Relaxed structures from a DFT study of the Al adatom on Al-terminated D513 Cu2Al3(0001)

They can include metastable forms and reference structures, such as a clean host or a free molecule. Learned potentials proposed many of the starting structures, and made any amorphous part.

The clean face (6 Al and 4 Cu atoms), relaxed in r2SCAN with the first 4 atoms held:
10
Lattice="4.1017 0 0 2.0509 3.5522 0 0 0 24" pbc="T T F"
Cu 4.102 2.368 6.5
Al 2.051 1.184 7.451
Al 4.102 2.368 8.946
Cu 2.051 1.184 9.898
Al 0 0 10.714
Cu 4.102 2.368 11.482
Al 2.051 1.184 12.486
Al 4.102 2.368 14.078
Cu 2.051 1.184 14.893
Al 0 0 15.521

A slab (54 Al and 36 Cu atoms), relaxed in r2SCAN with the first 36 atoms held:
90
Lattice="6.1526 -10.6565 0 6.1526 10.6565 0 0 0 24" pbc="T T F"
Cu 6.153 -8.288 6.5
Cu 4.102 -4.736 6.5
Cu 8.203 -4.736 6.5
Cu 2.051 -1.184 6.5
Cu 6.153 -1.184 6.5
Cu 10.254 -1.184 6.5
Cu 4.102 2.368 6.5
Cu 8.203 2.368 6.5
Cu 6.153 5.92 6.5
Al 6.153 -5.92 7.451
Al 4.102 -2.368 7.451
Al 8.203 -2.368 7.451
Al 2.051 1.184 7.451
Al 6.153 1.184 7.451
Al 10.254 1.184 7.451
Al 4.102 4.736 7.451
Al 8.203 4.736 7.451
Al 6.153 8.288 7.451
Al 6.153 -8.288 8.946
Al 4.102 -4.736 8.946
Al 8.203 -4.736 8.946
Al 2.051 -1.184 8.946
Al 6.153 -1.184 8.946
Al 10.254 -1.184 8.946
Al 4.102 2.368 8.946
Al 8.203 2.368 8.946
Al 6.153 5.92 8.946
Cu 6.153 -5.92 9.898
Cu 4.102 -2.368 9.898
Cu 8.203 -2.368 9.898
Cu 2.051 1.184 9.898
Cu 6.153 1.184 9.898
Cu 10.254 1.184 9.898
Cu 4.102 4.736 9.898
Cu 8.203 4.736 9.898
Cu 6.153 8.288 9.898
Al 4.102 -7.104 10.723
Al 2.051 -3.552 10.723
Al 6.153 -3.552 10.723
Al 0 0 10.723
Al 4.102 0 10.723
Al 8.203 0 10.723
Al 2.051 3.552 10.723
Al 6.153 3.552 10.723
Al 4.102 7.104 10.723
Cu 6.153 -8.288 11.493
Cu 4.102 -4.736 11.493
Cu 8.203 -4.736 11.493
Cu 2.051 -1.184 11.493
Cu 6.153 -1.184 11.493
Cu 10.254 -1.184 11.493
Cu 4.102 2.368 11.493
Cu 8.203 2.368 11.493
Cu 6.153 5.92 11.493
Al 6.153 -5.92 12.49
Al 4.102 -2.368 12.49
Al 8.203 -2.368 12.49
Al 2.051 1.184 12.49
Al 6.153 1.184 12.49
Al 10.254 1.184 12.49
Al 4.102 4.736 12.49
Al 8.203 4.736 12.49
Al 6.153 8.288 12.49
Al 6.153 -8.288 14.089
Al 4.102 -4.736 14.089
Al 8.203 -4.736 14.089
Al 2.051 -1.184 14.089
Al 6.153 -1.184 14.089
Al 10.254 -1.184 14.089
Al 4.102 2.368 14.089
Al 8.203 2.368 14.089
Al 6.153 5.92 14.089
Cu 6.153 -5.92 14.901
Cu 4.102 -2.368 14.901
Cu 8.203 -2.368 14.901
Cu 2.051 1.184 14.901
Cu 6.153 1.184 14.901
Cu 10.254 1.184 14.901
Cu 4.102 4.736 14.901
Cu 8.203 4.736 14.901
Cu 6.153 8.288 14.901
Al 4.102 -7.104 15.535
Al 2.051 -3.552 15.535
Al 6.153 -3.552 15.535
Al 0 0 15.535
Al 4.102 0 15.535
Al 8.203 0 15.535
Al 2.051 3.552 15.535
Al 6.153 3.552 15.535
Al 4.102 7.104 15.535

A slab (55 Al and 36 Cu atoms), relaxed in r2SCAN with the first 36 atoms held:
91
Lattice="6.1526 -10.6565 0 6.1526 10.6565 0 0 0 24" pbc="T T F"
Cu 6.153 -8.288 6.5
Cu 4.102 -4.736 6.5
Cu 8.203 -4.736 6.5
Cu 2.051 -1.184 6.5
Cu 6.153 -1.184 6.5
Cu 10.254 -1.184 6.5
Cu 4.102 2.368 6.5
Cu 8.203 2.368 6.5
Cu 6.153 5.92 6.5
Al 6.153 -5.92 7.451
Al 4.102 -2.368 7.451
Al 8.203 -2.368 7.451
Al 2.051 1.184 7.451
Al 6.153 1.184 7.451
Al 10.254 1.184 7.451
Al 4.102 4.736 7.451
Al 8.203 4.736 7.451
Al 6.153 8.288 7.451
Al 6.153 -8.288 8.946
Al 4.102 -4.736 8.946
Al 8.203 -4.736 8.946
Al 2.051 -1.184 8.946
Al 6.153 -1.184 8.946
Al 10.254 -1.184 8.946
Al 4.102 2.368 8.946
Al 8.203 2.368 8.946
Al 6.153 5.92 8.946
Cu 6.153 -5.92 9.898
Cu 4.102 -2.368 9.898
Cu 8.203 -2.368 9.898
Cu 2.051 1.184 9.898
Cu 6.153 1.184 9.898
Cu 10.254 1.184 9.898
Cu 4.102 4.736 9.898
Cu 8.203 4.736 9.898
Cu 6.153 8.288 9.898
Al 8.192 -7.098 10.704
Al 6.157 -3.55 10.723
Al 10.254 -3.549 10.708
Al 4.102 -0.013 10.704
Al 8.207 -0.002 10.708
Al 12.302 -0.002 10.708
Al 10.254 3.547 10.723
Al 6.164 3.558 10.704
Al 8.199 7.107 10.724
Cu 4.101 2.368 11.433
Cu 6.155 -8.291 11.512
Cu 4.102 -4.736 11.493
Cu 8.207 -4.737 11.512
Cu 2.05 -1.181 11.512
Cu 6.154 -1.181 11.512
Cu 10.254 -1.184 11.5
Cu 8.201 2.365 11.512
Cu 6.149 5.92 11.512
Al 6.148 -5.918 12.483
Al 4.102 -2.374 12.483
Al 8.21 -2.365 12.49
Al 2.023 1.168 12.474
Al 6.18 1.168 12.475
Al 10.254 1.177 12.49
Al 8.208 4.739 12.483
Al 4.102 4.768 12.475
Al 6.147 8.292 12.49
Al 4.101 2.368 13.84
Al 6.15 -8.285 14.095
Al 4.102 -4.736 14.074
Al 8.199 -4.736 14.096
Al 2.053 -1.188 14.096
Al 6.151 -1.188 14.096
Al 10.254 -1.184 14.073
Al 8.206 2.371 14.096
Al 6.157 5.921 14.096
Cu 6.127 -5.906 14.9
Cu 4.102 -2.398 14.9
Cu 8.201 -2.37 14.907
Cu 2.101 1.213 14.933
Cu 6.103 1.213 14.934
Cu 10.255 1.187 14.906
Cu 4.102 4.678 14.933
Cu 8.23 4.751 14.9
Cu 6.155 8.287 14.907
Al 4.102 -7.107 15.548
Al 2.049 -3.551 15.548
Al 6.155 -3.551 15.548
Al 10.254 -3.534 15.522
Al 8.219 -0.009 15.523
Al 12.29 -0.009 15.522
Al 8.107 -7.049 15.562
Al 4.102 -0.112 15.563
Al 6.251 3.609 15.562
Al 4.104 2.368 16.48
